Relaxed structures from a DFT study of interstitial H near the interface of pseudomorphic Si0.75Ge0.25 on Si(001)

They can include metastable forms and reference structures, such as a clean host or a free molecule. Learned potentials proposed many of the starting structures, and made any amorphous part.

A periodic cell (Ge30HSi210, net moment 1 μB), relaxed in HSE06:
241
Lattice="12.174 0 0 0 12.174 0 0 0 32.9198" pbc="T T T"
Si 7.909 0.598 0.687
Si 11.558 1.855 0.694
Si 3.032 3.03 0.713
Si 6.674 4.287 0.69
Ge 10.338 5.474 0.715
Si 1.824 6.683 0.71
Si 5.463 7.925 0.708
Ge 9.115 9.134 0.715
Ge 0.624 10.306 0.692
Si 4.264 11.564 0.717
Ge 0.011 0.026 2.088
Si 3.658 1.215 2.08
Ge 7.308 2.444 2.083
Si 10.967 3.633 2.107
Si 2.403 4.849 2.061
Si 6.104 6.109 2.054
Si 9.75 7.31 2.121
Si 1.229 8.477 2.11
Si 4.854 9.738 2.088
Si 8.468 10.98 2.088
Ge 4.247 5.497 3.438
Si 7.91 6.711 3.435
Si 1.865 0.61 3.467
Si 5.468 1.796 3.461
Si 9.163 3.03 3.477
Si 0.602 4.276 3.46
Si 11.581 7.893 3.476
Si 3.039 9.136 3.466
Si 6.668 10.354 3.46
Ge 10.304 11.569 3.497
Si 6.09 0.004 4.838
Si 3.612 7.321 4.84
Si 7.297 8.518 4.786
Si 10.977 9.709 4.827
Si 2.47 10.976 4.823
Si 9.722 1.246 4.894
Ge 1.212 2.435 4.869
Ge 4.871 3.626 4.877
Ge 8.536 4.881 4.852
Si 0.007 6.078 4.856
Si 7.889 0.643 6.221
Si 1.825 6.683 6.223
Ge 5.483 7.886 6.202
Ge 9.139 9.079 6.2
Ge 0.623 10.37 6.222
Si 4.264 11.619 6.199
Si 11.537 1.826 6.27
Si 3.033 3.051 6.285
Si 6.711 4.254 6.262
Si 10.388 5.465 6.25
Si 0.005 0.031 7.643
Si 3.662 1.227 7.618
Si 7.31 2.442 7.617
Si 10.966 3.652 7.635
Si 2.434 4.88 7.622
Si 6.087 6.055 7.62
Si 9.729 7.248 7.616
Si 1.214 8.499 7.58
Ge 4.888 9.79 7.597
Ge 8.547 10.979 7.61
Si 1.84 0.634 8.987
Si 5.484 1.859 8.976
Si 9.136 3.029 8.989
Si 0.62 4.268 8.998
Si 4.27 5.449 8.981
Si 7.912 6.648 8.969
Ge 11.561 7.917 9.001
Ge 3.012 9.146 8.998
Si 6.72 10.359 8.997
Si 10.383 11.577 9.023
Si 8.501 4.843 10.343
Ge 6.129 0.032 10.373
Si 9.74 1.215 10.364
Si 1.263 2.457 10.354
Si 4.88 3.654 10.372
Si 0.037 6.077 10.382
Ge 3.67 7.27 10.405
Ge 7.327 8.505 10.37
Si 10.961 9.765 10.41
Si 2.383 10.991 10.37
Ge 11.599 1.799 11.742
Si 3.058 3.069 11.744
Si 6.708 4.255 11.737
Ge 10.33 5.511 11.73
Si 7.963 0.631 11.787
Si 1.819 6.675 11.789
Si 5.513 7.873 11.789
Si 9.146 9.164 11.777
Si 0.616 10.347 11.765
Ge 4.231 11.584 11.755
Si 3.629 1.26 13.125
Si 7.335 2.459 13.122
Si 2.461 4.868 13.144
Si 6.126 6.057 13.137
Si 9.707 7.341 13.137
Si 1.254 8.53 13.115
Ge 10.966 3.663 13.175
Ge 4.895 9.716 13.174
Si 8.54 10.973 13.153
Si 0.021 12.137 13.159
Si 1.85 0.599 14.487
Ge 5.487 1.836 14.52
Si 9.102 3.078 14.538
Si 0.659 4.262 14.521
Si 4.3 5.469 14.493
Si 7.92 6.704 14.525
Ge 11.568 7.951 14.501
Si 3.033 9.11 14.54
Si 10.364 11.557 14.517
Si 6.743 10.36 14.551
Ge 9.725 1.222 15.909
Ge 1.238 2.419 15.917
Si 4.88 3.686 15.917
Si 8.518 4.891 15.91
Ge 0.022 6.08 15.926
Si 3.706 7.286 15.861
Si 7.328 8.524 15.903
Si 10.956 9.769 15.921
Si 2.467 10.975 15.86
Si 6.096 12.157 15.92
Si 1.929 6.664 17.238
Si 0.637 10.425 17.21
Si 7.887 0.598 17.305
Si 11.563 1.829 17.316
Si 3.083 3.058 17.299
Si 6.699 4.276 17.28
Si 10.33 5.463 17.3
Si 5.494 7.919 17.262
Si 9.14 9.137 17.283
Si 4.264 11.564 17.267
Si 1.568 8.645 18.382
Si 3.668 1.216 18.64
Si 7.294 2.441 18.645
Si 6.053 6.087 18.64
Si 9.651 7.277 18.641
Si 4.915 9.753 18.631
Si 0.013 0.001 18.66
Si 10.936 3.647 18.666
Si 2.435 4.866 18.666
Si 8.533 10.955 18.654
H 0.304 8.213 19.315
Si 1.838 0.619 20.007
Si 5.479 1.826 20.015
Si 9.112 3.035 20.022
Si 0.592 4.261 20.01
Si 4.248 5.475 20.018
Si 7.858 6.683 20.021
Si 3.126 9.164 20.019
Si 6.719 10.353 20.015
Si 10.352 11.563 20.009
Si 11.224 7.802 20.266
Si 9.728 1.209 21.377
Si 1.208 2.436 21.372
Si 4.859 3.649 21.378
Si 8.501 4.861 21.378
Si 12.142 6.025 21.441
Si 3.638 7.301 21.372
Si 7.287 8.521 21.381
Si 10.893 9.774 21.442
Si 2.428 10.965 21.371
Si 6.084 12.172 21.373
Si 7.902 0.601 22.742
Si 11.554 1.821 22.734
Si 3.03 3.045 22.734
Si 6.681 4.254 22.742
Si 1.813 6.702 22.739
Si 5.459 7.913 22.739
Si 0.603 10.343 22.737
Si 4.253 11.567 22.734
Si 10.309 5.443 22.773
Si 9.081 9.137 22.778
Si 3.637 1.217 24.094
Si 7.291 2.427 24.101
Si 10.931 3.624 24.123
Si 2.42 4.87 24.095
Si 6.073 6.085 24.097
Si 9.721 7.297 24.107
Si 1.2 8.521 24.103
Si 4.852 9.74 24.097
Si 8.484 10.963 24.13
Si 12.159 12.17 24.096
Si 1.811 0.609 25.455
Si 5.462 1.821 25.457
Si 9.108 3.023 25.477
Si 0.594 4.258 25.458
Si 4.246 5.476 25.455
Si 7.897 6.69 25.465
Si 11.547 7.909 25.462
Si 3.028 9.132 25.457
Si 6.663 10.349 25.477
Si 10.332 11.562 25.463
Si 6.06 0.001 26.829
Si 9.723 1.205 26.833
Si 1.206 2.435 26.817
Si 4.856 3.649 26.814
Si 8.505 4.86 26.822
Si 12.16 6.083 26.819
Si 3.639 7.304 26.812
Si 7.29 8.518 26.821
Si 10.943 9.736 26.82
Si 2.42 10.958 26.816
Si 7.892 0.599 28.184
Si 11.556 1.827 28.18
Si 3.034 3.043 28.176
Si 6.678 4.253 28.179
Si 10.333 5.471 28.176
Si 1.816 6.696 28.174
Si 5.464 7.906 28.173
Si 9.116 9.129 28.178
Si 0.598 10.347 28.174
Si 4.238 11.567 28.186
Si 12.169 0 29.535
Si 3.638 1.222 29.544
Si 7.287 2.428 29.541
Si 10.947 3.651 29.544
Si 2.427 4.872 29.532
Si 6.067 6.08 29.534
Si 9.723 7.298 29.53
Si 1.211 8.523 29.533
Si 4.86 9.733 29.529
Si 8.508 10.953 29.543
Si 1.816 0.609 30.901
Si 5.464 1.825 30.908
Si 9.115 3.037 30.896
Si 0.608 4.263 30.895
Si 4.246 5.478 30.903
Si 7.893 6.694 30.887
Si 11.555 7.906 30.88
Si 3.044 9.123 30.893
Si 6.679 10.345 30.895
Si 10.342 11.572 30.89
Si 8.488 4.865 32.239
Si 0.014 6.097 32.247
Si 7.267 8.512 32.245
Si 10.947 9.734 32.221
Si 2.468 10.959 32.243
Si 9.736 1.217 32.261
Si 1.212 2.438 32.258
Si 4.849 3.652 32.267
Si 3.643 7.303 32.27
Si 6.079 12.169 32.262

A periodic cell (Ge30HSi210, charge +1), relaxed in HSE06:
241
Lattice="12.174 0 0 0 12.174 0 0 0 32.9198" pbc="T T T"
Si 7.913 0.6 0.689
Si 11.561 1.856 0.696
Si 3.035 3.033 0.714
Si 6.677 4.289 0.692
Ge 10.342 5.476 0.718
Si 1.829 6.685 0.712
Si 5.468 7.928 0.71
Ge 9.119 9.136 0.717
Ge 0.629 10.308 0.694
Si 4.269 11.566 0.718
Ge 0.011 0.026 2.089
Si 3.658 1.216 2.081
Ge 7.309 2.445 2.084
Si 10.967 3.633 2.108
Si 2.404 4.85 2.062
Si 6.105 6.111 2.055
Si 9.751 7.31 2.123
Si 1.23 8.478 2.111
Si 4.855 9.74 2.089
Si 8.469 10.98 2.089
Ge 4.248 5.496 3.438
Si 7.91 6.71 3.437
Si 1.865 0.61 3.467
Si 5.468 1.795 3.462
Si 9.163 3.028 3.478
Si 0.602 4.275 3.461
Si 11.582 7.892 3.477
Si 3.039 9.135 3.466
Si 6.668 10.353 3.462
Ge 10.304 11.568 3.498
Si 6.088 0.002 4.838
Si 3.609 7.318 4.84
Si 7.294 8.515 4.787
Si 10.974 9.707 4.827
Si 2.467 10.973 4.823
Si 9.719 1.244 4.895
Ge 1.209 2.433 4.869
Ge 4.868 3.624 4.877
Ge 8.533 4.878 4.854
Si 0.004 6.075 4.856
Si 7.886 0.639 6.221
Si 1.822 6.678 6.223
Ge 5.479 7.879 6.202
Ge 9.135 9.074 6.2
Ge 0.621 10.366 6.221
Si 4.261 11.615 6.198
Si 11.534 1.823 6.271
Si 3.029 3.046 6.285
Si 6.708 4.249 6.262
Si 10.384 5.461 6.251
Si 0 0.025 7.641
Si 3.657 1.222 7.617
Si 7.304 2.436 7.618
Si 10.959 3.647 7.637
Si 2.429 4.875 7.622
Si 6.079 6.047 7.622
Si 9.722 7.242 7.616
Si 1.208 8.494 7.579
Ge 4.882 9.783 7.594
Ge 8.541 10.972 7.609
Si 1.835 0.625 8.985
Si 5.477 1.85 8.975
Si 9.127 3.023 8.991
Si 0.615 4.261 8.998
Si 4.262 5.438 8.985
Si 7.904 6.641 8.97
Ge 11.555 7.91 8.999
Ge 3.006 9.139 8.996
Si 6.712 10.349 8.995
Si 10.378 11.569 9.02
Si 8.486 4.835 10.346
Ge 6.117 0.021 10.369
Si 9.732 1.205 10.361
Si 1.257 2.448 10.352
Si 4.868 3.639 10.376
Si 0.028 6.07 10.38
Ge 3.66 7.262 10.403
Ge 7.315 8.496 10.37
Si 10.953 9.757 10.407
Si 2.376 10.982 10.368
Ge 11.593 1.787 11.735
Si 6.691 4.247 11.743
Ge 10.319 5.501 11.726
Si 7.953 0.618 11.778
Si 3.047 3.046 11.752
Si 1.811 6.664 11.787
Si 5.5 7.865 11.789
Si 9.137 9.154 11.772
Si 0.608 10.335 11.762
Ge 4.222 11.573 11.756
Si 3.611 1.234 13.142
Si 7.32 2.441 13.112
Si 2.452 4.855 13.14
Si 6.102 6.052 13.146
Si 9.695 7.33 13.131
Si 1.244 8.518 13.115
Si 8.529 10.963 13.145
Ge 10.956 3.649 13.164
Ge 4.881 9.706 13.177
Si 0.012 12.126 13.155
Si 1.828 0.564 14.51
Ge 5.479 1.822 14.519
Si 9.09 3.056 14.52
Si 0.652 4.242 14.508
Si 4.274 5.462 14.509
Si 7.906 6.696 14.52
Ge 11.555 7.937 14.495
Si 3.02 9.097 14.545
Si 6.733 10.352 14.545
Si 10.353 11.549 14.506
Ge 9.716 1.21 15.901
Ge 1.233 2.407 15.912
Si 4.876 3.673 15.914
Si 8.5 4.866 15.882
Ge 0.023 6.06 15.907
Si 3.68 7.281 15.88
Si 7.313 8.518 15.897
Si 10.946 9.763 15.906
Si 2.434 10.935 15.895
Si 6.084 12.143 15.917
Si 7.877 0.59 17.298
Si 11.556 1.815 17.304
Si 3.082 3.041 17.291
Si 6.698 4.268 17.273
Si 10.324 5.419 17.251
Si 1.891 6.664 17.267
Si 5.486 7.912 17.261
Si 9.134 9.133 17.264
Si 0.599 10.355 17.26
Si 4.252 11.549 17.266
Si 3.668 1.206 18.638
Si 7.294 2.436 18.64
Si 6.089 6.092 18.636
Si 9.691 7.255 18.578
Si 1.29 8.52 18.578
Si 4.864 9.731 18.632
Si 8.5 10.939 18.65
Si 10.947 3.636 18.655
Si 2.458 4.853 18.655
Si 0.012 12.167 18.652
Si 11.674 7.599 19.767
Si 1.839 0.606 20.002
Si 5.478 1.826 20.011
Si 9.111 3.059 20.007
Si 0.625 4.218 19.995
Si 4.275 5.475 20.013
Si 7.906 6.698 20.015
Si 3.054 9.124 20.017
Si 6.677 10.349 20.011
Si 10.315 11.64 19.984
H 11.244 8.824 20.676
Si 6.083 0.004 21.373
Si 9.717 1.259 21.389
Si 1.226 2.415 21.376
Si 4.871 3.65 21.374
Si 8.507 4.875 21.373
Si 0.028 6.01 21.397
Si 3.663 7.299 21.371
Si 7.29 8.53 21.365
Si 2.445 10.962 21.363
Si 10.85 10.047 21.604
Si 7.899 0.616 22.742
Si 11.563 1.841 22.736
Si 3.043 3.05 22.734
Si 6.689 4.263 22.74
Si 10.332 5.481 22.731
Si 1.839 6.704 22.735
Si 5.478 7.915 22.741
Si 4.26 11.571 22.738
Si 9.06 9.138 22.799
Si 0.658 10.394 22.793
Si 12.172 0.042 24.133
Si 3.649 1.226 24.097
Si 7.299 2.442 24.103
Si 10.954 3.664 24.102
Si 2.432 4.874 24.099
Si 6.084 6.089 24.099
Si 9.745 7.303 24.108
Si 1.21 8.518 24.107
Si 4.866 9.745 24.096
Si 8.494 10.988 24.137
Si 1.834 0.633 25.477
Si 5.472 1.832 25.46
Si 9.127 3.047 25.459
Si 0.607 4.272 25.46
Si 4.258 5.484 25.458
Si 7.909 6.696 25.459
Si 11.561 7.92 25.471
Si 3.042 9.137 25.457
Si 6.672 10.357 25.481
Si 10.343 11.576 25.475
Si 6.072 0.012 26.831
Si 9.735 1.23 26.831
Si 1.216 2.454 26.831
Si 4.865 3.657 26.817
Si 8.517 4.87 26.821
Si 12.171 6.091 26.826
Si 3.648 7.31 26.815
Si 7.303 8.524 26.82
Si 10.953 9.747 26.828
Si 2.431 10.965 26.819
Si 7.904 0.615 28.182
Si 11.565 1.838 28.186
Si 3.045 3.056 28.185
Si 6.688 4.262 28.179
Si 10.341 5.478 28.18
Si 1.826 6.705 28.179
Si 5.475 7.913 28.173
Si 9.125 9.137 28.182
Si 0.609 10.355 28.18
Si 4.25 11.573 28.187
Si 0.003 0.007 29.538
Si 3.646 1.228 29.545
Si 7.294 2.437 29.543
Si 10.953 3.659 29.55
Si 2.435 4.881 29.54
Si 6.075 6.087 29.535
Si 9.731 7.305 29.534
Si 1.219 8.53 29.538
Si 4.87 9.739 29.53
Si 8.517 10.965 29.541
Si 1.824 0.614 30.903
Si 5.471 1.831 30.909
Si 9.121 3.043 30.9
Si 0.614 4.27 30.899
Si 4.255 5.485 30.907
Si 7.899 6.699 30.889
Si 11.562 7.911 30.883
Si 3.053 9.128 30.895
Si 6.688 10.352 30.894
Si 10.349 11.577 30.891
Si 8.491 4.87 32.242
Si 7.272 8.518 32.246
Si 10.951 9.738 32.224
Si 2.473 10.963 32.244
Si 6.084 -0.001 32.263
Si 9.74 1.221 32.264
Si 1.217 2.442 32.261
Si 4.853 3.656 32.269
Si 0.017 6.101 32.251
Si 3.648 7.308 32.273

A periodic cell (Ge30HSi210, net moment 1 μB), relaxed in HSE06:
241
Lattice="12.174 0 0 0 12.174 0 0 0 32.9198" pbc="T T T"
Si 7.916 0.596 0.683
Si 11.565 1.852 0.689
Si 3.039 3.028 0.708
Si 6.68 4.285 0.686
Ge 10.345 5.472 0.712
Si 1.831 6.681 0.706
Si 5.47 7.924 0.703
Ge 9.122 9.132 0.712
Ge 0.632 10.304 0.687
Si 4.272 11.562 0.712
Ge 0.014 0.022 2.085
Si 3.66 1.212 2.077
Ge 7.31 2.441 2.08
Si 10.97 3.629 2.103
Si 2.406 4.846 2.057
Si 6.107 6.107 2.051
Si 9.752 7.306 2.119
Si 1.232 8.474 2.106
Si 4.857 9.735 2.085
Si 8.47 10.977 2.085
Ge 4.249 5.493 3.435
Si 7.911 6.707 3.433
Si 1.866 0.607 3.465
Si 5.469 1.792 3.459
Si 9.164 3.026 3.475
Si 0.603 4.272 3.458
Si 11.582 7.89 3.475
Si 3.04 9.133 3.464
Si 6.669 10.35 3.458
Ge 10.305 11.566 3.496
Si 6.087 0 4.837
Si 3.609 7.316 4.839
Si 7.294 8.513 4.786
Si 10.974 9.704 4.826
Si 2.467 10.971 4.822
Si 9.719 1.242 4.894
Ge 1.208 2.431 4.868
Ge 4.868 3.622 4.876
Ge 8.532 4.875 4.852
Si 0.004 6.073 4.855
Si 7.885 0.638 6.221
Si 1.821 6.678 6.223
Ge 5.479 7.879 6.203
Ge 9.134 9.073 6.2
Ge 0.619 10.365 6.221
Si 4.26 11.614 6.198
Si 11.532 1.822 6.271
Si 3.028 3.046 6.285
Si 6.707 4.248 6.263
Si 10.383 5.46 6.251
Si 12.171 0.025 7.643
Si 3.654 1.221 7.618
Si 7.301 2.436 7.62
Si 10.956 3.646 7.64
Si 2.426 4.874 7.624
Si 6.077 6.047 7.624
Si 9.719 7.241 7.619
Si 1.206 8.493 7.581
Ge 4.879 9.783 7.597
Ge 8.538 10.972 7.611
Si 1.832 0.627 8.988
Si 5.473 1.852 8.978
Si 9.123 3.025 8.996
Si 0.611 4.263 9.001
Si 4.259 5.439 8.988
Si 7.901 6.641 8.974
Ge 11.551 7.911 9.003
Ge 3.002 9.14 8.999
Si 6.709 10.351 8.999
Si 10.374 11.571 9.023
Ge 6.113 0.024 10.375
Si 9.727 1.206 10.366
Si 1.252 2.449 10.357
Si 4.864 3.641 10.38
Si 8.481 4.836 10.353
Si 0.022 6.071 10.386
Ge 3.655 7.263 10.408
Ge 7.312 8.498 10.375
Si 10.948 9.758 10.412
Si 2.371 10.984 10.372
Ge 11.588 1.789 11.742
Ge 10.313 5.505 11.736
Si 7.947 0.624 11.786
Si 3.042 3.052 11.757
Si 6.684 4.249 11.753
Si 1.804 6.667 11.793
Si 5.496 7.867 11.794
Si 9.132 9.157 11.78
Si 0.603 10.338 11.768
Ge 4.216 11.574 11.76
Si 3.606 1.239 13.145
Si 7.316 2.446 13.128
Si 2.444 4.859 13.148
Si 9.688 7.335 13.143
Si 1.234 8.52 13.123
Ge 10.95 3.651 13.173
Si 6.094 6.055 13.155
Ge 4.874 9.707 13.182
Si 8.52 10.967 13.152
Si 0.005 12.127 13.163
Si 1.824 0.571 14.513
Ge 5.469 1.821 14.53
Si 9.086 3.067 14.537
Si 0.643 4.248 14.518
Si 4.263 5.47 14.521
Si 7.897 6.699 14.531
Ge 11.548 7.942 14.509
Si 10.343 11.553 14.514
Si 3.014 9.099 14.551
Si 6.724 10.353 14.554
Ge 9.711 1.216 15.912
Ge 1.227 2.412 15.919
Si 4.87 3.678 15.92
Si 8.509 4.883 15.905
Ge 0.009 6.062 15.923
Si 3.658 7.286 15.898
Si 7.301 8.521 15.909
Si 10.929 9.769 15.918
Si 2.428 10.94 15.893
Si 6.075 12.14 15.933
Si 7.871 0.588 17.308
Si 11.552 1.825 17.315
Si 3.076 3.052 17.297
Si 6.697 4.268 17.275
Si 10.318 5.461 17.294
Si 1.866 6.685 17.288
Si 5.469 7.911 17.273
Si 9.118 9.124 17.28
Si 0.595 10.368 17.253
Si 4.236 11.542 17.282
Si 3.661 1.213 18.64
Si 7.296 2.437 18.645
Si 6.088 6.087 18.638
Si 9.727 7.298 18.643
Si 1.191 8.521 18.584
Si 10.945 3.651 18.661
Si 2.443 4.864 18.662
Si 4.842 9.721 18.653
Si 8.501 10.939 18.654
Si 12.167 12.169 18.654
Si 1.826 0.631 19.998
Si 5.48 1.817 20.012
Si 9.122 3.037 20.013
Si 0.605 4.267 20.01
Si 4.28 5.459 20.007
Si 7.906 6.693 20.006
Si 11.567 7.912 19.98
Si 6.673 10.33 20.017
Si 10.336 11.556 20.009
Si 2.926 9.094 20.099
H 1.639 8.631 21.023
Si 9.741 1.212 21.369
Si 1.216 2.444 21.37
Si 4.878 3.64 21.376
Si 8.525 4.869 21.368
Si 0.015 6.101 21.36
Si 3.697 7.262 21.395
Si 7.316 8.516 21.374
Si 10.974 9.736 21.358
Si 2.446 11.017 21.39
Si 6.098 12.17 21.372
Si 7.921 0.602 22.732
Si 11.567 1.825 22.729
Si 3.045 3.044 22.732
Si 6.704 4.256 22.733
Si 10.359 5.483 22.719
Si 1.846 6.688 22.731
Si 5.506 7.908 22.745
Si 9.148 9.13 22.724
Si 0.62 10.364 22.726
Si 4.28 11.579 22.741
Si 12.168 0.002 24.096
Si 3.655 1.224 24.098
Si 7.309 2.429 24.091
Si 10.96 3.655 24.085
Si 2.433 4.863 24.098
Si 6.097 6.077 24.101
Si 9.747 7.301 24.086
Si 1.23 8.526 24.076
Si 4.874 9.738 24.091
Si 8.53 10.951 24.09
Si 9.136 3.041 25.448
Si 11.576 7.914 25.44
Si 3.047 9.131 25.448
Si 6.701 10.344 25.448
Si 1.825 0.61 25.451
Si 5.483 1.827 25.453
Si 0.609 4.255 25.454
Si 4.263 5.473 25.451
Si 7.925 6.69 25.453
Si 10.348 11.567 25.457
Si 9.741 1.219 26.816
Si 1.219 2.433 26.815
Si 4.875 3.651 26.813
Si 8.526 4.862 26.812
Si 0.003 6.088 26.807
Si 3.656 7.303 26.805
Si 7.311 8.518 26.808
Si 10.963 9.736 26.807
Si 2.438 10.958 26.807
Si 6.089 12.171 26.808
Si 7.911 0.608 28.171
Si 11.569 1.826 28.176
Si 3.049 3.043 28.171
Si 6.698 4.256 28.173
Si 10.352 5.473 28.169
Si 1.831 6.696 28.166
Si 5.483 7.907 28.162
Si 9.136 9.129 28.168
Si 0.615 10.346 28.166
Si 4.262 11.564 28.169
Si 3.655 1.218 29.532
Si 7.3 2.429 29.534
Si 10.96 3.652 29.538
Si 2.439 4.871 29.527
Si 6.082 6.082 29.527
Si 9.736 7.298 29.524
Si 1.224 8.522 29.527
Si 4.875 9.732 29.52
Si 8.524 10.957 29.529
Si 0.007 12.171 29.528
Si 1.831 0.606 30.892
Si 5.476 1.824 30.901
Si 9.127 3.037 30.891
Si 0.62 4.262 30.89
Si 4.258 5.478 30.896
Si 7.905 6.694 30.881
Si 11.566 7.905 30.874
Si 3.057 9.122 30.886
Si 6.694 10.347 30.884
Si 10.354 11.57 30.884
Si 8.495 4.864 32.235
Si 0.021 6.095 32.242
Si 7.276 8.513 32.239
Si 10.955 9.731 32.217
Si 2.477 10.957 32.237
Si 9.745 1.215 32.256
Si 1.222 2.434 32.252
Si 4.857 3.651 32.261
Si 3.651 7.301 32.264
Si 6.088 12.167 32.255
